Relaxed surfaces of Ag2BeSnSe4 (I-4)

Miller indices refer to the conventional cell with roughly a = 6.0 Å, c = 10.6 Å. A slab's termination, or an adsorbate's site, needn't be the most stable one. Unless it was free, the lattice is the bulk crystal's, which may come from another functional.

A (101) slab (6 Ag, 3 Be, 12 Se and 3 Sn atoms), relaxed in r2SCAN+rVV10 with the first 10 atoms held:
24
Lattice="5.9646 0 0 -2.9823 6.1886 0 0 0 29.3122" pbc="T T F"
Se 1.628 5.436 11.66
Ag 2.982 3.314 12.426
Se 1.288 1.357 12.895
Ag 0 5.69 13.733
Se -1.628 3.803 14.629
Sn 0 1.877 15.04
Se 1.694 5.976 15.749
Be 2.982 4.253 16.346
Se 1.628 2.561 16.886
Ag 2.982 0.44 17.653
Se 0.927 4.099 7.443
Ag 2.802 5.571 8.027
Ag 2.739 2.818 8.83
Se 1.464 0.55 9.422
Sn 0.066 4.722 9.775
Se -1.273 2.66 10.494
Be 0.026 0.916 11.139
Se -1.723 4.691 18.094
Ag 0.151 3.08 19.071
Se 4.477 1.059 19.708
Sn 2.988 5.207 20.303
Be 2.686 1.302 20.882
Se 1.682 3.205 21.166
Se -1.23 5.891 21.941

A (110) slab (12 Ag, 6 Be, 24 Se and 6 Sn atoms), relaxed in r2SCAN+rVV10 with the first 20 atoms held:
48
Lattice="8.4353 0 0 0 10.8451 0 0 0 27.0529" pbc="T T F"
Sn 0 0 11.418
Ag 4.218 0 11.418
Ag 0 5.423 11.418
Sn 4.218 5.423 11.418
Se 2.062 1.489 11.658
Se 6.28 6.912 11.658
Be 2.109 2.711 13.526
Ag 6.326 2.711 13.526
Se 3.977 3.933 13.48
Ag 2.109 8.134 13.526
Be 6.326 8.134 13.526
Se 8.195 9.356 13.48
Se 0.241 3.933 13.573
Se 4.458 9.356 13.573
Se 2.155 1.489 15.395
Se 6.373 6.912 15.395
Ag 0 0 15.635
Sn 4.218 0 15.635
Sn 0 5.423 15.635
Ag 4.218 5.423 15.635
Se 5.555 1.59 7.341
Se 1.468 6.494 7.765
Ag 7.123 10.664 8.03
Sn 3.114 0.873 8.143
Se 0.136 4.804 8.814
Se 3.752 9.323 9.018
Se 4.422 4.177 9.22
Be 5.72 2.479 9.294
Be 2.095 7.832 9.324
Se 0.219 9.266 9.399
Ag 1.918 3.182 9.618
Ag 6.085 8.665 9.756
Se 6.364 1.583 11.165
Se 2.18 6.915 11.307
Se 6.255 1.492 15.746
Se 2.071 7.005 15.888
Ag 2.35 3.243 17.296
Ag 6.517 8.604 17.435
Be 6.34 2.41 17.729
Se 8.216 3.843 17.653
Be 2.716 7.901 17.758
Se 4.013 9.6 17.833
Se 4.683 3.901 18.035
Se 8.3 10.227 18.239
Sn 5.321 6.295 18.909
Ag 1.313 5.241 19.023
Se 6.968 1.071 19.288
Se 2.88 7.012 19.712

A (101) slab (12 Ag, 6 Be, 24 Se and 6 Sn atoms), relaxed in r2SCAN+rVV10 with the first 22 atoms held:
48
Lattice="6.8697 0 0 -1.6909 10.7465 0 0 0 30.079" pbc="T T F"
Se -0.09 1.547 11.66
Se 2.499 6.92 11.66
Ag 4.28 1.248 12.426
Ag 0 6.621 12.426
Se 3.252 3.624 12.895
Se -1.028 8.997 12.895
Ag 0.845 2.903 13.733
Ag 3.435 8.276 13.733
Se -0.148 5.189 14.629
Se 2.442 10.562 14.629
Sn 4.28 4.558 15.04
Sn 0 9.932 15.04
Se 0.367 1.253 15.749
Se 2.957 6.626 15.749
Be 5.126 0.84 16.346
Be 0.845 6.214 16.346
Se 4.19 2.794 16.886
Se -0.09 8.168 16.886
Ag 1.691 2.496 17.653
Ag 4.28 7.869 17.653
Se 0.663 4.872 18.121
Se 3.252 10.245 18.121
Se 1.706 7.768 7.519
Se 5.809 2.733 7.561
Ag 6.239 0.404 8.193
Ag -0.209 6.895 8.889
Ag 3.802 1.866 9.035
Se 2.398 4.073 9.31
Se 5.07 9.113 9.472
Sn 2.537 8.567 9.678
Sn 0.024 3.323 9.771
Se 1.289 10.686 10.536
Se 5.523 5.343 10.584
Be 3.358 4.98 11.06
Be -0.85 10.353 11.077
Ag 0.977 9.164 18.946
Ag 5.18 4.028 18.983
Se 1.741 0.902 19.847
Se 4.063 6.369 19.827
Sn 6.033 0.617 20.182
Sn 1.598 5.763 20.311
Be 2.677 2.512 20.946
Be 4.975 7.887 20.98
Se 4.827 2.626 21.201
Se 0.264 7.779 21.247
Ag 1.741 9.959 21.456
Se 1.582 3.97 22.046
Se 4.224 9.599 22.066

A (102) slab (12 Ag, 6 Be, 24 Se and 6 Sn atoms), relaxed in r2SCAN+rVV10 with the first 16 atoms held:
48
Lattice="5.9646 0 0 0 16.1222 0 0 0 24.8578" pbc="T T F"
Se 4.27 5.292 11.212
Ag 0 3.265 11.404
Ag 0 7.295 11.404
Se 4.611 9.551 11.366
Be 0 11.326 11.404
Se 4.677 13.15 11.397
Sn 0 15.356 11.404
Se 4.336 1.189 11.639
Se 1.288 11.146 13.218
Be 2.982 1.058 13.41
Se 1.694 2.882 13.403
Sn 2.982 5.089 13.41
Ag 2.982 9.119 13.41
Ag 2.982 13.15 13.41
Se 1.628 15.405 13.372
Se 1.354 7.044 13.645
Se 4.521 14.015 6.911
Se 4.172 9.621 7.108
Se 4.697 1.212 7.182
Se 4.255 5.433 7.588
Ag 5.426 11.801 7.853
Be 5.606 15.473 7.893
Ag 5.579 7.7 8.013
Sn 5.502 3.352 8.242
Ag 3.269 13.424 9.093
Ag 3.103 1.328 9.274
Sn 3.029 9.551 9.329
Se 1.349 15.446 9.251
Se 1.745 3.593 9.433
Be 2.984 5.54 9.395
Se 1.72 7.319 9.419
Se 1.392 11.505 9.623
Se 4.281 0.99 15.244
Se 4.61 5.121 15.393
Se 4.667 8.747 15.407
Sn 5.949 10.927 15.409
Ag 0.277 3.029 15.63
Be 0.093 6.922 15.566
Se 4.478 13.062 15.584
Ag 0.164 15.202 15.6
Be 2.687 12.848 16.718
Ag 2.508 8.576 16.803
Sn 2.373 0.717 16.886
Ag 2.47 4.873 16.892
Se 1.637 11.087 17.338
Se 0.906 6.772 17.524
Se 1.677 14.532 17.674
Se 1.416 2.696 17.968

A (114) slab (10 Ag, 5 Be, 20 Se and 5 Sn atoms), relaxed in r2SCAN+rVV10 with the first 16 atoms held:
40
Lattice="8.4353 0 0 4.2176 10.0279 0 0 0 25.753" pbc="T T F"
Sn 4.218 6.48 11.624
Ag 8.435 6.48 11.624
Se 8.676 9.099 11.711
Se 3.977 9.02 11.761
Se 2.062 2.329 12.521
Se 6.373 1.924 12.781
Ag 6.326 9.72 12.764
Be 10.544 9.72 12.764
Ag 4.218 2.932 13.904
Sn 8.435 2.932 13.904
Se 8.195 5.472 14.042
Se 4.458 5.551 13.992
Se 10.497 8.809 14.802
Be 6.326 6.172 15.045
Ag 10.544 6.172 15.045
Se 6.373 8.404 15.062
Se 10.308 9.377 7.729
Se 8.299 5.098 7.76
Se 6.421 8.459 8.272
Ag 10.005 6.966 8.468
Be 7.016 6.453 8.872
Se 8.588 3.063 9.076
Ag 3.985 9.065 9.109
Se 3.791 2.374 9.283
Sn 8.35 9.879 9.259
Ag 6.236 2.715 10.196
Be 2.006 3.235 10.374
Se 10.639 5.457 10.53
Se 6.259 5.437 10.583
Ag 4.242 9.447 16.014
Se 8.693 2.007 16.342
Sn 8.445 9.328 16.317
Se 3.979 1.897 16.356
Ag 6.294 2.916 16.675
Be 2.179 2.953 16.749
Se 6.105 5.425 17.122
Sn 3.896 6.877 17.392
Se 2.103 4.924 17.548
Ag 8.372 6.423 17.767
Se 9.095 8.719 18.603
